Relaxed point defects in CuCdAlTe3 (Cm)

Each is one defect in a periodic cell, named by the atoms that it adds and removes. Nearby atoms may have rearranged, and its site needn't be the most stable one. Unless it was free, the lattice is the bulk crystal's, which may come from another functional.

One interstitial H atom (Al8Cd8Cu8HTe24, charge -1), loosely relaxed in r2SCAN+rVV10:
49
Lattice="2.6519 8.6835 -5.6156 2.6519 -8.6835 -5.6156 -11.799 0 -5.6025" pbc="T T T"
Te -3.173 2.148 -13.45
Al -5.698 2.815 -13.547
Te -3.294 -2.13 -13.416
Al -5.912 -2.12 -13.199
Te -6.587 0.154 -12.037
Te -6.648 -4.347 -11.862
Te -6.774 4.342 -11.667
Cu -1.922 -2.137 -11.236
Cu -9.019 0.008 -11.244
Cu -1.897 2.159 -11.21
Te -9.675 -6.513 -10.075
Te -9.678 -2.174 -10.075
Te -2.377 -4.343 -10.031
Te -2.48 0.005 -9.974
Te -2.447 4.342 -9.991
Te -9.675 2.123 -9.943
Te -9.675 6.552 -9.939
Cd -5.29 0.012 -9.575
Cd 2.035 -2.116 -9.486
Cd -5.101 -4.339 -9.439
Cd 2.075 2.172 -9.441
Cd -5.168 4.34 -9.325
H -7.96 -4.335 -8.576
Te 1.302 -4.343 -7.942
Al -8.359 -2.779 -7.915
Te -5.823 -2.145 -7.833
Te 1.315 0.013 -7.803
Te -5.942 2.123 -7.804
Te 1.309 4.34 -7.802
Al -1.288 -4.343 -7.688
Al -1.292 -0.01 -7.683
Al -1.297 4.339 -7.671
Al -8.561 2.114 -7.59
Te -9.239 -0.163 -6.419
Te -2.052 -6.503 -6.273
Te -2.052 -2.182 -6.273
Te -2.082 2.153 -6.301
Te -2.083 6.525 -6.301
Cu 2.605 -4.343 -5.753
Cu -4.548 -2.158 -5.594
Cu -11.673 -0.018 -5.624
Cu -4.573 2.136 -5.621
Cu 2.504 4.339 -5.517
Te -5.13 -0.005 -4.356
Cd -7.941 -0.017 -3.952
Cd -0.617 2.112 -3.869
Cd -0.579 -2.175 -3.824
Te -1.337 -0.017 -2.184
Al -3.944 0.007 -2.063

One interstitial H atom (Al16Cd16Cu16HTe48, charge +1), relaxed in r2SCAN+rVV10:
97
Lattice="5.3039 8.6835 -11.2311 -5.3039 8.6835 11.2311 11.799 8.6835 5.6025" pbc="T T T"
Te 8.533 10.888 -7.832
Al 5.927 10.865 -7.686
Te 5.165 8.688 -6.314
Te 5.161 13.037 -6.306
Te 12.387 15.202 -6.322
Cu 2.663 8.688 -5.633
Cu 9.881 10.862 -5.627
Te 2.151 6.52 -4.401
Te 2.147 10.859 -4.407
Te 9.37 13.037 -4.405
Cd 6.628 8.684 -3.868
Cd 6.63 13.023 -3.866
Cd 13.853 15.198 -3.871
Te 5.883 10.858 -2.251
Te 5.891 6.52 -2.233
Te 13.111 13.044 -2.232
Te 5.879 15.214 -2.246
Te 13.117 17.364 -2.241
Al 3.29 6.522 -2.077
Al 3.282 10.852 -2.083
Al 10.513 13.02 -2.086
Al 3.269 15.198 -2.075
Al 10.522 17.376 -2.097
Te 2.509 4.353 -0.699
Te 2.508 8.69 -0.697
Te 9.754 10.854 -0.703
Te 2.501 13.025 -0.706
Te 9.753 15.207 -0.69
Te 2.501 17.38 -0.714
Te 9.778 19.546 -0.709
Cu 7.249 10.808 -0.064
Cu 0.005 0.007 -0.011
Cu 0.013 4.346 -0.007
Cu 0.013 8.691 -0.007
Cu 7.234 15.151 -0.046
Te -0.508 2.177 1.218
Te -0.504 6.518 1.212
Te 6.711 8.672 1.213
Te -0.512 10.86 1.217
Te 6.704 12.961 1.213
Te -0.508 15.202 1.21
Te 6.674 17.492 1.253
H 6.698 15.528 1.375
Cd 3.949 4.359 1.753
Cd 3.957 8.684 1.758
Cd 11.205 10.85 1.756
Cd 3.92 13.016 1.751
Cd 11.223 15.196 1.774
Cd 3.845 17.399 1.771
Cd 11.215 19.559 1.76
Te 3.235 6.52 3.386
Te 10.469 8.687 3.38
Te 3.235 10.853 3.387
Te 10.472 13.024 3.379
Te 3.243 15.198 3.38
Te 10.476 17.381 3.376
Te 10.471 21.72 3.378
Al 0.633 6.518 3.537
Al 7.871 8.688 3.535
Al 0.631 10.86 3.54
Al 0.628 15.202 3.533
Al 7.879 21.72 3.543
Al 7.882 13.022 3.553
Al 7.897 17.402 3.608
Te -0.142 8.687 4.917
Te 7.083 10.859 4.915
Te -0.143 13.034 4.916
Te 7.083 15.208 4.906
Te 7.078 19.563 4.932
Cu -2.644 4.348 5.6
Cu 4.583 6.516 5.589
Cu -2.642 8.689 5.597
Cu 4.582 10.861 5.593
Cu -2.643 13.031 5.604
Cu 4.581 15.203 5.596
Cu 11.802 21.712 5.592
Te -3.157 6.52 6.828
Te 4.078 8.687 6.817
Te -3.161 10.859 6.825
Te 4.069 13.031 6.822
Te 4.071 17.372 6.824
Cd 1.34 8.694 7.344
Cd 8.549 10.854 7.372
Cd 1.324 13.054 7.358
Cd 8.561 15.205 7.374
Cd 8.552 19.553 7.388
Te 0.574 10.859 8.955
Te 7.82 13.03 8.986
Te 7.813 17.372 8.989
Al -2.027 10.875 9.147
Al 5.222 13.05 9.139
Al 5.214 17.364 9.145
Te 4.435 15.2 10.533
Cu 1.974 10.939 11.094
Cu 1.929 15.18 11.207
Te 1.404 12.999 12.453
Cd 5.9 15.206 12.982

One interstitial H atom (Al16Cd16Cu16HTe48, atomic moments summing to 0.7 μB), loosely relaxed in r2SCAN+rVV10:
97
Lattice="5.3039 8.6835 -11.2311 -5.3039 8.6835 11.2311 11.799 8.6835 5.6025" pbc="T T T"
Te 8.537 10.887 -7.814
Al 5.938 10.88 -7.664
Te 5.166 8.685 -6.318
Te 5.173 13.046 -6.264
Te 12.384 15.146 -6.324
Cu 2.667 8.681 -5.628
Cu 9.887 15.177 -5.633
Te 2.205 6.485 -4.417
Te 2.142 10.85 -4.399
Te 9.379 12.998 -4.413
Cd 6.644 8.695 -3.878
Cd 13.832 15.18 -3.868
Cd 6.648 13.1 -3.792
Te 5.884 10.858 -2.258
Te 13.122 12.99 -2.264
Te 5.912 6.529 -2.238
Te 13.116 17.356 -2.232
Al 3.31 6.511 -2.08
Al 3.285 10.851 -2.075
Al 10.524 13.017 -2.094
Al 3.344 15.19 -2.051
Al 10.516 17.364 -2.082
Te 5.959 15.193 -2.025
Te 2.509 4.349 -0.699
Te 2.508 8.675 -0.703
Te 9.75 10.843 -0.713
Te 2.503 13.02 -0.697
Te 9.783 15.194 -0.686
Te 2.469 17.371 -0.735
Te 9.749 19.551 -0.709
Cu 7.246 10.825 -0.063
Cu 0.008 8.678 -0.005
Cu 7.464 15.317 0.613
Te 6.518 17.659 1.12
Te -0.5 2.177 1.236
Te -0.507 6.504 1.222
Te 6.708 8.69 1.214
Te -0.52 10.841 1.23
Te 6.705 12.942 1.25
Te -0.522 15.189 1.204
Cd 3.964 4.341 1.752
Cd 3.96 8.672 1.754
Cd 11.183 10.851 1.757
Cd 3.942 13.008 1.757
Cd 11.278 15.191 1.765
Cd 3.801 17.393 1.763
Cd 11.198 19.541 1.757
H 8.209 15.498 2.081
Al 7.925 16.941 3.179
Te 3.232 6.509 3.386
Te 10.456 8.675 3.373
Te 3.239 10.839 3.389
Te 10.453 13.024 3.377
Te 3.23 15.187 3.379
Te 10.501 17.352 3.36
Te 10.458 21.702 3.376
Al 7.858 8.634 3.542
Al 0.636 10.832 3.544
Al 0.622 15.197 3.521
Al 0.629 6.512 3.553
Al 7.85 12.963 3.586
Al 7.85 21.606 3.573
Te 7.147 19.366 4.79
Te 7.084 10.785 4.945
Te -0.138 13.022 4.891
Te 7.049 15.124 4.938
Te -0.128 8.669 4.957
Cu -2.638 4.344 5.614
Cu -2.64 8.674 5.602
Cu 11.779 8.686 5.592
Cu 4.574 10.83 5.605
Cu 11.802 13.021 5.582
Cu 4.552 15.185 5.605
Cu 4.689 19.529 5.57
Cu 11.799 21.692 5.589
Te 4.054 8.66 6.836
Te -3.179 10.848 6.822
Te 4.065 13.007 6.829
Te 4.085 17.374 6.818
Te -3.122 6.51 6.859
Cd 1.316 13.068 7.329
Cd 8.488 19.522 7.257
Cd 1.317 8.603 7.438
Cd 8.553 10.844 7.385
Cd 8.55 15.205 7.368
Te 0.559 10.883 8.907
Te 7.826 13.028 8.996
Te 7.83 17.378 8.984
Al -2.037 10.868 9.142
Al 5.225 13.034 9.147
Al 5.232 17.355 9.139
Te 4.461 15.197 10.54
Cu 1.93 11.037 11.07
Cu 1.954 15.227 11.194
Cu 9.164 21.68 11.172
Te 1.409 13.086 12.459
Cd 5.925 15.183 13.001

One Cu vacancy (Al10Cd10Cu9Te30), relaxed in r2SCAN+rVV10:
59
Lattice="-5.3039 0 11.2311 7.2255 -10.8543 -0.0066 19.7548 0 -11.2443" pbc="T T T"
Te 19.299 -2.068 -10.06
Cd 23.813 -8.682 -9.502
Te 15.761 0 -7.878
Al 20.39 -6.52 -7.685
Te 19.621 -8.691 -6.3
Te 19.613 -4.35 -6.305
Cu 17.101 -8.684 -5.657
Cu 17.089 0 -5.66
Cu 17.095 -4.337 -5.649
Te 16.592 -6.514 -4.4
Te 16.576 -2.17 -4.396
Te 9.35 0 -4.403
Cd 13.846 -6.493 -3.852
Cd 21.049 -8.766 -3.814
Cd 13.823 -2.088 -3.808
Te 13.119 -8.677 -2.239
Te 13.119 -4.327 -2.223
Te 5.894 -2.177 -2.232
Al 10.513 -8.731 -2.059
Al 17.74 -6.51 -2.065
Al 10.514 -4.344 -2.059
Al 10.546 0 -2.099
Te 13.128 0 -2.097
Te 16.968 -8.688 -0.695
Te 9.728 -6.526 -0.701
Te 16.953 -4.328 -0.708
Te 9.743 -2.166 -0.689
Te 2.409 0 -0.716
Cu 14.456 -8.684 -0.027
Cu 7.206 -6.554 0.027
Cu 14.432 -4.3 0.021
Cu 7.231 -2.17 -0.021
Te 6.769 -8.786 1.178
Te 13.935 -6.509 1.22
Te 6.709 -4.345 1.226
Te 6.681 0 1.222
Cd 11.283 -2.172 1.736
Cd 3.904 0 1.687
Cd 11.182 -6.523 1.751
Cd 3.956 -4.331 1.757
Te 10.449 -8.695 3.374
Te 3.241 -6.523 3.373
Te 10.466 -4.332 3.366
Te 3.223 -2.16 3.381
Al 7.83 -8.67 3.512
Al 0.604 -2.184 3.518
Al 7.856 0 3.538
Al 7.861 -4.334 3.552
Te 7.084 -6.504 4.932
Te 7.092 -2.164 4.938
Te -0.148 0 4.925
Cu 4.566 -6.517 5.589
Cu 4.571 -2.17 5.58
Te 4.046 -8.685 6.841
Te 4.063 -4.341 6.838
Cd 1.317 -4.361 7.386
Cd 1.3 0 7.369
Te 0.589 -6.527 9.015
Al -2.017 -2.123 9.179
